Relaxed structures: C2/c Ta2O5(100) on I-42d CuInSe2(101)

3 cells of Ta2O5(100) on 2 of CuInSe2(101), with [01-1] along [11-1]; the film is strained by −2.1% and −4.1% in the plane and +2.2% along its normal. The learned potential PET-MAD placed the film on the substrate, for up to three pairs of terminations. DFT then relaxed up to 6 Å on each side of the interface, with the rest of the substrate held and the rest of the film rigid, and the same atoms of each slab alone.

The interface (20 Cu, 20 In, 90 O, 40 Se and 36 Ta atoms), relaxed in r2SCAN+rVV10:
206
Lattice="-2.893 6.4874 0 -8.6791 -6.4874 0 0 0 57.6" pbc="T T F"
Se -7.071 -4.429 6.583
Se -4.178 2.059 6.583
Cu -8.678 -5.808 7.357
Cu -5.785 0.68 7.357
Cu -8.384 -3.112 7.951
Cu -5.491 3.376 7.951
Se -7.375 -0.758 8.131
Se -1.589 -0.758 8.131
In -8.797 1.386 8.775
In -3.01 1.387 8.775
Se -10.034 -3.203 9.589
Se -7.141 3.284 9.589
In -5.808 -1.179 10.179
In -2.915 5.309 10.179
Se -10.117 0.802 10.981
Se -4.331 0.802 10.981
Cu -8.679 -3.834 11.473
Cu -5.786 2.654 11.473
Se -7.407 -1.889 12.12
Se -4.514 4.598 12.12
Cu -8.679 0.055 12.768
Cu -2.893 0.055 12.768
Se -7.233 1.921 13.259
Se -1.446 1.921 13.259
In -5.786 -2.544 14.062
In -2.893 3.944 14.062
Se -9.951 -0.599 14.71
Se -4.165 -0.599 14.71
In -8.679 -5.142 15.357
In -5.786 1.345 15.357
Se -7.233 -3.12 16.161
Se -4.34 3.367 16.161
Cu -8.679 -1.253 16.652
Cu -2.893 -1.253 16.652
Se -7.407 0.691 17.299
Se -1.621 0.691 17.299
Cu -5.786 -3.852 17.946
Cu -2.893 2.635 17.946
Se -10.126 -1.986 18.437
Se -4.34 -1.986 18.437
In -8.679 -6.451 19.241
In -5.786 0.037 19.241
Se -7.058 -4.506 19.889
Se -4.165 1.981 19.889
In -8.679 -2.562 20.536
In -5.786 3.925 20.536
Se -7.233 -0.54 21.34
Se -1.446 -0.54 21.34
Cu -8.679 1.327 21.831
Cu -2.893 1.327 21.831
Se -4.514 -3.216 22.478
Se -1.621 3.271 22.478
Cu -5.786 -1.272 23.125
Cu -2.893 5.216 23.125
Se -10.126 0.595 23.616
Se -4.34 0.595 23.616
In -8.679 -3.87 24.42
In -5.786 2.617 24.42
Se -7.058 -1.926 25.067
Se -4.165 4.561 25.067
In -8.679 0.018 25.715
In -2.893 0.018 25.715
Se -7.262 2.015 26.532
Se -1.434 2.074 26.502
Cu -5.79 -2.569 27.027
Cu -2.981 3.878 27.067
Se -10.338 -0.626 27.604
Se -4.432 -0.68 27.661
Cu -8.554 -5.029 28.219
Cu -6.078 1.034 28.414
Se -4.446 2.803 28.707
Se -7.194 -3.141 28.925
In -2.371 -1.3 29.268
In -8.845 -1.223 29.677
Se -0.971 0.661 30.157
Se -7.279 0.721 30.492
In -5.415 -3.345 30.846
In -3.037 1.989 30.802
Se -2.191 4.385 31.077
Se -4.05 -1.183 31.219
O -8.407 -1.911 32.926
O -3.879 1.619 32.861
O -5.936 -2.879 33.009
O -10.536 -0.216 33.237
O -1.66 0.043 33.19
O -6.576 2.233 33.192
Ta -10.227 -2.096 33.655
Ta -3.418 -0.236 33.79
O -1.128 2.522 33.751
O -5.367 -0.339 33.886
O -3.412 4.013 33.903
Ta -6.939 -1.366 33.961
Ta -4.953 2.858 33.964
Ta -8.859 -5.57 34.092
O -3.087 -2.007 34.241
Ta -8.285 2.092 34.168
O -7.948 0.253 34.262
O -7.266 -4.522 34.47
O -9.804 -1.78 35.591
O -3.107 0.382 35.611
O -6.976 -1.994 35.729
O -4.998 2.261 35.729
O -0.374 0.203 35.826
O -7.761 2.712 35.84
O -8.635 -3.904 37.081
O -4.579 -1.33 37.106
O -6.687 0.371 37.063
O -9.396 0.821 37.052
O -2.642 2.979 37.062
O -4.811 4.694 37.054
Ta -9.742 -2.426 37.348
Ta -2.974 -0.293 37.377
Ta -8.311 -5.76 37.496
Ta -6.375 -1.51 37.481
Ta -7.777 1.783 37.517
Ta -4.439 2.855 37.474
O -6.155 -3.266 38.344
O -8.26 -1.466 38.307
O -10.968 -1.086 38.305
O -1.517 0.676 38.327
O -4.214 1.068 38.311
O -6.317 2.825 38.34
O -7.979 -5.019 39.422
O -10.092 -3.261 39.42
O -3.342 -1.099 39.42
O -6.05 -0.694 39.422
O -8.164 1.064 39.42
O -4.122 3.631 39.422
Ta -6.504 -4.029 40.292
Ta -7.928 -0.716 40.285
Ta -4.575 0.296 40.292
Ta -1.178 1.446 40.285
Ta -6 3.609 40.285
Ta -2.646 4.621 40.292
O -4.907 -3.012 40.674
O -7.598 -2.573 40.67
O -9.729 -0.849 40.674
O -0.848 -0.411 40.67
O -2.978 1.313 40.674
O -5.67 1.752 40.67
O -6.488 -4.774 42.042
O -9.305 -4.528 42.038
O -4.559 -0.449 42.042
O -7.376 -0.203 42.038
O -2.631 3.876 42.042
O -5.447 4.122 42.038
O -6.267 -2.401 43.412
O -8.956 -1.964 43.406
O -11.088 -0.239 43.412
O -2.206 0.198 43.406
O -4.338 1.923 43.412
O -7.027 2.361 43.406
Ta -5.935 -4.258 43.793
Ta -7.362 -0.944 43.79
Ta -4.006 0.067 43.793
Ta -0.611 1.218 43.79
Ta -5.433 3.381 43.79
Ta -2.077 4.392 43.793
O -7.814 -4.279 44.658
O -3.771 -1.71 44.661
O -5.886 0.046 44.658
O -8.592 0.453 44.661
O -1.842 2.615 44.661
O -3.957 4.37 44.658
O -5.628 -3.479 45.761
O -7.741 -1.72 45.758
O -10.45 -1.316 45.761
O -0.991 0.442 45.758
O -3.699 0.846 45.761
O -5.813 2.604 45.758
Ta -7.499 -3.487 46.626
Ta -4.154 -2.472 46.63
Ta -8.975 -0.31 46.63
Ta -5.57 0.838 46.626
Ta -2.225 1.853 46.63
Ta -3.642 5.162 46.626
O -7.185 -5.359 47.01
O -9.304 -3.627 47.018
O -2.553 -1.465 47.018
O -5.256 -1.034 47.01
O -7.375 0.698 47.018
O -3.328 3.291 47.01
O -6.889 -3.01 48.359
O -8.929 -1.087 48.361
O -2.179 1.076 48.361
O -4.96 1.315 48.359
O -7.001 3.238 48.361
O -3.032 5.64 48.359
O -8.57 -4.646 50.147
O -4.008 -0.904 50.14
O -6.641 -0.321 50.147
O -8.83 1.258 50.14
O -2.08 3.421 50.14
O -4.712 4.004 50.147
Ta -6.976 -3.603 50.155
Ta -8.544 -0.627 50.156
Ta -5.048 0.722 50.155
Ta -1.794 1.535 50.156
Ta -6.615 3.698 50.156
Ta -3.119 5.046 50.155
O -5.428 -2.872 51.032
O -8.053 -2.272 51.025
O -10.25 -0.71 51.032
O -1.302 -0.11 51.025
O -3.499 1.453 51.032
O -6.124 2.053 51.025

The strained slab of C2/c Ta2O5(100) alone (90 O and 36 Ta atoms), relaxed in r2SCAN+rVV10:
126
Lattice="-2.893 6.4874 0 -8.6791 -6.4874 0 0 0 32" pbc="T T F"
O -5.834 -2.68 7.023
O -8.468 -2.097 7.018
O -10.654 -0.512 7.025
O -1.717 0.064 7.023
O -3.905 1.645 7.025
O -6.538 2.227 7.02
Ta -8.856 -5.679 7.896
O -7.254 -4.635 7.94
Ta -10.181 -2.163 7.891
O -3.136 -1.893 7.922
Ta -6.927 -1.355 7.892
O -5.326 -0.313 7.929
Ta -3.43 -0.002 7.894
O -7.958 0.27 7.916
Ta -8.252 2.161 7.894
O -1.208 2.433 7.917
Ta -4.998 2.969 7.893
O -3.397 4.014 7.925
O -7.011 -1.959 9.684
O -9.784 -1.7 9.682
O -0.262 0.201 9.687
O -3.034 0.463 9.684
O -5.08 2.364 9.685
O -7.853 2.626 9.684
O -8.64 -3.924 11.036
O -4.593 -1.332 11.031
O -6.711 0.4 11.036
O -9.414 0.83 11.03
O -2.664 2.993 11.031
O -4.783 4.724 11.036
Ta -8.328 -5.799 11.418
Ta -9.743 -2.484 11.414
Ta -6.4 -1.475 11.417
Ta -2.992 -0.322 11.415
Ta -7.814 1.84 11.415
Ta -4.471 2.85 11.417
O -6.165 -3.243 12.285
O -8.271 -1.47 12.285
O -10.987 -1.08 12.285
O -1.52 0.692 12.286
O -4.237 1.082 12.285
O -6.342 2.854 12.286
O -7.994 -5.007 13.383
O -10.108 -3.249 13.381
O -3.357 -1.087 13.381
O -6.066 -0.683 13.383
O -8.179 1.076 13.381
O -4.137 3.642 13.383
Ta -7.943 -0.704 14.245
Ta -1.193 1.458 14.245
Ta -6.015 3.62 14.245
Ta -6.519 -4.017 14.253
Ta -4.59 0.308 14.253
Ta -2.662 4.633 14.253
O -4.922 -3 14.635
O -7.614 -2.562 14.631
O -9.744 -0.838 14.635
O -0.863 -0.399 14.631
O -2.994 1.325 14.635
O -5.685 1.763 14.631
O -6.503 -4.762 16.003
O -9.32 -4.516 15.999
O -4.575 -0.437 16.003
O -7.391 -0.191 15.999
O -2.646 3.888 16.003
O -5.463 4.133 15.999
O -6.282 -2.39 17.373
O -8.971 -1.953 17.367
O -11.104 -0.227 17.373
O -2.221 0.21 17.367
O -4.353 1.935 17.373
O -7.043 2.372 17.367
Ta -5.95 -4.246 17.754
Ta -7.377 -0.933 17.751
Ta -4.021 0.079 17.754
Ta -0.627 1.23 17.751
Ta -5.448 3.392 17.751
Ta -2.093 4.404 17.754
O -7.829 -4.268 18.619
O -3.786 -1.698 18.622
O -5.901 0.057 18.619
O -8.608 0.464 18.622
O -1.857 2.627 18.622
O -3.972 4.382 18.619
O -5.643 -3.467 19.721
O -7.756 -1.709 19.719
O -10.465 -1.304 19.721
O -1.006 0.454 19.719
O -3.715 0.858 19.721
O -5.828 2.616 19.719
Ta -7.514 -3.476 20.587
Ta -4.169 -2.461 20.591
Ta -8.991 -0.298 20.591
Ta -5.586 0.849 20.587
Ta -2.24 1.864 20.591
Ta -3.657 5.174 20.587
O -7.2 -5.347 20.971
O -9.319 -3.615 20.979
O -2.569 -1.453 20.979
O -5.272 -1.022 20.971
O -7.39 0.709 20.979
O -3.343 3.303 20.971
O -6.904 -2.998 22.32
O -8.945 -1.075 22.322
O -2.194 1.087 22.322
O -4.976 1.327 22.32
O -7.016 3.25 22.322
O -3.047 5.652 22.32
O -8.585 -4.634 24.108
Ta -6.992 -3.592 24.116
Ta -3.738 -2.778 24.117
O -4.024 -0.892 24.101
Ta -8.559 -0.615 24.117
O -6.656 -0.309 24.108
Ta -5.063 0.733 24.116
O -8.845 1.27 24.101
Ta -1.809 1.547 24.117
O -2.095 3.432 24.101
O -4.728 4.016 24.108
Ta -3.134 5.058 24.116
O -5.443 -2.861 24.992
O -8.068 -2.26 24.985
O -10.265 -0.698 24.992
O -1.318 -0.098 24.985
O -3.514 1.464 24.992
O -6.139 2.064 24.985

The interface (20 Cu, 20 In, 90 O, 40 Se and 36 Ta atoms), relaxed in r2SCAN+rVV10:
206
Lattice="-2.893 6.4874 0 -8.6791 -6.4874 0 0 0 60.48" pbc="T T F"
Se -7.294 -0.687 7.846
Se -1.508 -0.687 7.846
Se -9.864 -3.128 9.014
Se -6.971 3.359 9.014
In -8.242 1.174 9.222
In -2.456 1.174 9.222
In -5.763 -1.331 9.788
In -2.87 5.156 9.788
Se -10.252 0.78 10.749
Se -4.465 0.78 10.749
Cu -8.823 -3.772 11.071
Cu -5.93 2.715 11.071
Se -7.387 -1.92 11.784
Se -4.494 4.567 11.784
Cu -8.661 0.029 12.413
Cu -2.875 0.029 12.413
Se -7.245 1.921 12.94
Se -1.458 1.921 12.94
In -5.786 -2.544 13.735
In -2.893 3.944 13.735
Se -9.951 -0.599 14.382
Se -4.165 -0.599 14.382
In -8.679 -5.142 15.03
In -5.786 1.345 15.03
Se -7.233 -3.12 15.833
Se -4.34 3.367 15.833
Cu -8.679 -1.253 16.324
Cu -2.893 -1.253 16.324
Se -7.407 0.691 16.972
Se -1.621 0.691 16.972
Cu -5.786 -3.852 17.619
Cu -2.893 2.635 17.619
Se -10.126 -1.986 18.11
Se -4.34 -1.986 18.11
In -8.679 -6.451 18.914
In -5.786 0.037 18.914
Se -7.058 -4.506 19.561
Se -4.165 1.981 19.561
In -8.679 -2.562 20.208
In -5.786 3.925 20.208
Se -7.233 -0.54 21.012
Se -1.446 -0.54 21.012
Cu -8.679 1.327 21.503
Cu -2.893 1.327 21.503
Se -4.514 -3.216 22.15
Se -1.621 3.271 22.15
Cu -5.786 -1.272 22.798
Cu -2.893 5.216 22.798
Se -10.126 0.595 23.289
Se -4.34 0.595 23.289
In -8.679 -3.87 24.093
In -5.786 2.617 24.093
Se -7.058 -1.926 24.74
Se -4.165 4.561 24.74
In -8.679 0.018 25.387
In -2.893 0.018 25.387
Se -7.233 2.041 26.191
Se -1.446 2.041 26.191
Cu -5.786 -2.58 26.682
Cu -2.893 3.907 26.682
Se -10.3 -0.636 27.329
Se -4.514 -0.636 27.329
Cu -8.714 -5.21 27.989
Cu -5.763 1.33 27.967
Se -7.294 -3.303 28.405
Se -4.28 3.142 28.519
In -2.769 -1.248 29.212
In -8.817 -1.402 29.325
Se -7.23 0.599 29.762
Se -1.24 0.75 30.005
In -5.84 -3.851 30.477
In -3 2.566 30.769
Cu -5.614 -0.114 31.206
Se -4.22 -1.98 31.254
Se -10.28 -1.753 31.493
Cu -8.186 -5.978 31.635
Se -4.522 1.434 32.519
Se -7.122 -4.149 32.661
Cu -6.128 3.067 32.788
Cu -8.545 -2.329 33.007
O -6.09 -1.608 34.583
O -8.711 -1.075 34.596
O -1.919 1.266 34.568
O -8.03 -5.913 34.745
O -6.707 3.35 34.668
O -4.067 3.039 34.835
Ta -3.692 1.207 35.294
Ta -5.635 -3.289 35.415
O -5.595 0.838 35.43
O -3.396 -0.695 35.456
Ta -7.132 -0.261 35.481
O -8.222 1.317 35.459
Ta -9.114 -4.538 35.582
O -10.156 -2.92 35.647
Ta -10.438 -1.032 35.625
Ta -5.255 4.231 35.693
O -7.512 -3.522 35.758
O -3.641 5.246 35.923
O -5.209 -2.798 37.206
O -3.334 1.542 37.183
O -7.198 -0.815 37.279
O -9.941 -0.505 37.35
O -9.242 -5.16 37.357
O -5.422 3.494 37.412
O -8.87 -2.779 38.649
O -2.149 -0.601 38.65
O -2.899 4.142 38.625
O -6.762 -4.501 38.659
O -4.827 -0.192 38.653
O -6.974 1.536 38.654
Ta -3.242 0.873 38.947
Ta -5.155 -3.481 38.99
Ta -6.632 -0.323 39.038
Ta -8.562 -4.657 39.062
Ta -9.97 -1.357 39.063
Ta -4.7 4.032 39.086
O -3.7 -2.49 39.911
O -6.404 -2.1 39.886
O -8.506 -0.331 39.908
O -11.229 0.06 39.912
O -1.771 1.849 39.895
O -4.47 2.23 39.89
O -8.235 -3.858 40.999
O -10.348 -2.1 40.997
O -3.598 0.063 40.997
O -6.306 0.467 40.999
O -8.419 2.225 40.997
O -4.377 4.792 40.999
Ta -6.759 -2.868 41.869
Ta -3.362 -1.717 41.862
Ta -8.184 0.445 41.862
Ta -4.831 1.457 41.869
Ta -1.433 2.608 41.862
Ta -2.902 5.782 41.869
O -7.854 -1.412 42.247
O -1.104 0.75 42.247
O -5.925 2.913 42.247
O -5.163 -1.851 42.251
O -9.985 0.312 42.251
O -3.234 2.474 42.251
O -6.744 -3.613 43.619
O -9.56 -3.367 43.615
O -2.81 -1.204 43.615
O -4.815 0.712 43.619
O -7.632 0.958 43.615
O -2.887 5.037 43.619
O -8.451 -5.565 44.989
O -4.39 -2.966 44.983
O -6.522 -1.24 44.989
O -9.212 -0.803 44.983
O -2.461 1.359 44.983
O -4.594 3.085 44.989
Ta -9.546 -4.108 45.367
Ta -6.191 -3.097 45.37
Ta -2.796 -1.946 45.367
Ta -11.012 -0.934 45.37
Ta -7.617 0.217 45.367
Ta -4.262 1.228 45.37
O -8.07 -3.118 46.235
O -1.319 -0.956 46.235
O -4.026 -0.548 46.237
O -6.141 1.207 46.235
O -8.848 1.614 46.237
O -2.098 3.776 46.237
O -5.883 -2.317 47.338
O -7.997 -0.559 47.336
O -10.705 -0.155 47.338
O -1.246 1.603 47.336
O -3.955 2.007 47.338
O -6.068 3.766 47.336
Ta -7.755 -2.326 48.203
Ta -4.409 -1.311 48.207
Ta -1.004 -0.164 48.203
Ta -9.231 0.851 48.207
Ta -5.826 1.999 48.203
Ta -2.481 3.014 48.207
O -7.441 -4.197 48.587
O -9.559 -2.466 48.595
O -2.809 -0.303 48.595
O -5.512 0.128 48.587
O -7.631 1.859 48.595
O -3.583 4.452 48.587
O -4.363 -2.088 49.938
O -7.145 -1.848 49.936
O -9.185 0.074 49.938
O -0.394 0.314 49.936
O -2.435 2.237 49.938
O -5.216 2.477 49.936
O -6.193 -4.068 51.717
O -8.825 -3.485 51.724
Ta -7.232 -2.442 51.732
Ta -3.978 -1.628 51.733
O -2.075 -1.322 51.724
Ta -0.482 -0.28 51.732
O -4.264 0.257 51.717
Ta -8.8 0.534 51.733
O -6.897 0.84 51.724
Ta -5.303 1.883 51.732
Ta -2.049 2.697 51.733
O -2.335 4.582 51.717
O -5.684 -1.711 52.609
O -8.309 -1.111 52.602
O -10.505 0.451 52.609
O -1.558 1.052 52.602
O -3.755 2.614 52.609
O -6.38 3.214 52.602
